Relaxed structures: I4mm Pb2ZrTiO6(110) [perovskite (100)] on Fm-3m MgO(100)

1 cell of Pb2ZrTiO6(110) on 4 of MgO(100), with [1-1-1] along [011]; the film is strained by +4.1% and +1.0% in the plane and −1.5% along its normal. The learned potential PET-MAD placed the film on the substrate, for up to three pairs of terminations. DFT then relaxed up to 6 Å on each side of the interface, with the rest of the substrate held and the rest of the film rigid, and the same atoms of each slab alone.

The strained slab of I4mm Pb2ZrTiO6(110) [perovskite (100)] alone (30 O, 10 Pb, 5 Ti and 5 Zr atoms), relaxed in r2SCAN+rVV10:
50
Lattice="5.9181 0 0 0 5.9181 0 0 0 32" pbc="T T F"
O 5.843 3.007 7.098
O 2.857 5.832 7.138
O 5.851 5.834 7.09
Zr 4.574 1.461 7.178
O 2.851 3.026 7.163
Ti 1.643 4.442 7.26
Pb 4.691 4.417 8.663
O 1.337 4.431 9.025
O 4.316 1.466 9.113
Pb 1.846 1.516 9.162
O 2.836 0.109 11.046
O 2.836 2.863 11.044
O 5.804 0.037 11.115
Ti 4.652 1.478 11.087
O 5.813 2.89 11.087
Zr 1.593 4.463 11.091
Pb 1.871 1.533 12.942
O 4.246 1.462 12.967
O 1.289 4.414 13.114
Pb 4.83 4.489 13.137
Zr 4.556 1.505 15.02
O 2.821 2.973 15.024
O 5.788 3.07 15.021
Ti 1.678 4.439 15.021
O 5.782 5.819 15.017
O 2.808 5.891 15.018
O 1.287 4.421 16.925
Pb 4.83 4.492 16.899
Pb 1.871 1.53 17.095
O 4.248 1.455 17.072
O 5.781 0.014 18.981
O 2.829 0.11 18.978
Ti 4.637 1.48 18.978
O 2.823 2.86 18.974
O 5.767 2.932 18.975
Zr 1.597 4.464 18.978
Pb 1.869 1.47 20.838
O 4.255 1.464 20.88
O 1.251 4.437 21.016
Pb 4.812 4.547 20.982
O 2.634 0.14 22.823
O 5.629 5.751 22.873
Zr 4.55 1.579 22.965
O 2.943 3.096 22.982
Ti 1.648 4.403 22.96
O 0.022 3.021 23.058
Pb 1.919 1.137 24.817
Pb 4.966 4.652 24.781
O 1.345 4.762 24.79
O 4.164 1.101 24.903

The interface (36 Mg, 66 O, 10 Pb, 5 Ti and 5 Zr atoms), relaxed in r2SCAN+rVV10:
122
Lattice="5.9181 0 0 0 5.9181 0 0 0 50.4" pbc="T T F"
Mg 2.956 0 6.72
Mg 5.915 0 6.72
O 1.477 1.479 6.704
O 4.436 1.479 6.704
Mg 2.956 2.959 6.72
Mg 5.915 2.959 6.72
O 1.477 4.438 6.704
O 4.436 4.438 6.704
O 2.956 -0.001 8.827
O 5.915 -0.001 8.827
Mg 1.477 1.479 8.808
Mg 4.436 1.479 8.808
O 2.956 2.958 8.827
O 5.915 2.958 8.827
Mg 1.477 4.438 8.808
Mg 4.436 4.438 8.808
Mg 2.957 0 10.902
Mg 5.916 0 10.902
O 1.478 1.479 10.92
O 4.437 1.479 10.92
Mg 2.957 2.959 10.902
Mg 5.916 2.959 10.902
O 1.478 4.438 10.92
O 4.437 4.438 10.92
O 0 0 13.002
O 2.959 0 13.002
Mg 1.48 1.48 13.002
Mg 4.439 1.48 13.002
O 0 2.959 13.002
O 2.959 2.959 13.002
Mg 1.48 4.439 13.002
Mg 4.439 4.439 13.002
Mg 0 0 15.095
Mg 2.959 0 15.095
O 1.48 1.48 15.095
O 4.439 1.48 15.095
Mg 0 2.959 15.095
Mg 2.959 2.959 15.095
O 1.48 4.439 15.095
O 4.439 4.439 15.095
O 0 0 17.187
O 2.959 0 17.187
Mg 1.48 1.48 17.187
Mg 4.439 1.48 17.187
O 0 2.959 17.187
O 2.959 2.959 17.187
Mg 1.48 4.439 17.187
Mg 4.439 4.439 17.187
Mg 0.001 0.002 19.294
Mg 2.956 0 19.277
O 1.478 1.482 19.287
O 4.437 1.478 19.287
Mg 2.959 2.958 19.295
Mg 5.915 2.957 19.277
O 1.478 4.436 19.289
O 4.438 4.44 19.288
O 0.005 0.006 21.399
O 2.95 0.002 21.366
Mg 1.475 1.486 21.398
Mg 4.436 1.469 21.392
O 2.963 2.956 21.402
O 5.91 2.953 21.373
Mg 1.472 4.433 21.39
Mg 4.441 4.447 21.392
Mg 2.924 5.883 23.35
Mg 5.885 2.978 23.367
O 1.485 1.508 23.549
O 1.481 4.421 23.526
O 4.439 4.453 23.498
O 4.421 1.456 23.57
Mg 2.996 2.979 23.662
Mg 0.032 5.913 23.729
O 0.033 0.212 25.877
Pb 3.697 0.478 26.033
O 3.111 2.83 25.983
Pb 0.835 2.815 26.102
O 1.762 4.352 27.824
Zr 0.444 5.856 27.837
O 4.556 1.527 27.928
O 1.618 1.607 27.912
Ti 3.45 3.105 27.86
O 4.668 4.455 27.919
Pb 0.7 2.851 29.817
O 3.066 2.977 29.788
O 0.141 0.129 29.925
Pb 3.688 0.148 29.955
Ti 0.521 0.078 31.826
O 1.65 1.53 31.823
O 4.625 1.458 31.822
Zr 3.398 3.062 31.826
O 1.664 4.53 31.829
O 4.631 4.627 31.826
O 0.129 0.06 33.73
Pb 3.672 0.131 33.704
O 3.091 3.012 33.877
Pb 0.714 3.087 33.9
Zr 0.439 0.103 35.783
O 4.623 1.571 35.786
O 1.672 1.668 35.784
Ti 3.48 3.037 35.783
O 1.666 4.417 35.779
O 4.609 4.489 35.78
O 3.088 3.019 37.687
Pb 0.713 3.09 37.662
O 0.132 0.053 37.834
Pb 3.673 0.128 37.857
Ti 0.542 0.08 39.713
O 1.701 1.488 39.701
O 4.631 1.458 39.739
Zr 3.387 3.053 39.716
O 1.688 4.559 39.693
O 4.624 4.629 39.758
Pb 3.652 0.093 41.625
O 0.195 0.078 41.687
O 3.156 3.026 41.778
Pb 0.574 3.039 42.164
Ti 3.46 3.036 43.543
Zr 0.461 0.079 43.623
O 1.744 1.615 43.707
O 4.674 1.631 43.668
O 4.672 4.434 43.666
O 1.746 4.452 43.7

The strained slab of I4mm Pb2ZrTiO6(110) [perovskite (100)] alone (30 O, 10 Pb, 5 Ti and 5 Zr atoms), relaxed in r2SCAN+rVV10:
50
Lattice="5.9181 0 0 0 5.9181 0 0 0 32" pbc="T T F"
O 0.052 0.445 7.106
Pb 3.721 0.39 7.203
O 3.137 2.679 7.214
Pb 0.837 2.777 7.217
O 1.84 4.43 8.947
Ti 3.437 3.06 9.036
O 4.743 4.365 9.006
Zr 0.442 5.862 9.038
O 1.527 1.691 9.128
O 4.447 1.406 9.18
Pb 0.69 2.879 11.027
O 3.055 2.987 10.983
O 0.14 0.104 11.116
Pb 3.665 0.146 11.16
Ti 0.518 0.073 13.023
O 1.648 1.525 13.02
O 4.622 1.453 13.019
Zr 3.396 3.057 13.022
O 1.662 4.525 13.025
O 4.629 4.622 13.023
O 0.127 0.055 14.927
Pb 3.67 0.126 14.901
O 3.088 3.007 15.073
Pb 0.712 3.083 15.097
Zr 0.437 0.098 16.98
O 4.621 1.566 16.983
O 1.67 1.663 16.98
Ti 3.477 3.032 16.98
O 1.663 4.412 16.976
O 4.607 4.484 16.977
O 3.086 3.014 18.884
Pb 0.711 3.085 18.858
O 0.129 0.048 19.031
Pb 3.671 0.123 19.054
Ti 0.54 0.075 20.91
O 1.699 1.483 20.898
O 4.629 1.453 20.936
Zr 3.384 3.048 20.913
O 1.686 4.554 20.889
O 4.622 4.624 20.955
Pb 3.649 0.089 22.822
O 0.193 0.073 22.884
O 3.154 3.021 22.975
Pb 0.572 3.035 23.361
Ti 3.457 3.031 24.74
Zr 0.458 0.075 24.82
O 1.741 1.61 24.904
O 4.672 1.626 24.865
O 1.743 4.447 24.897
O 4.67 4.429 24.862
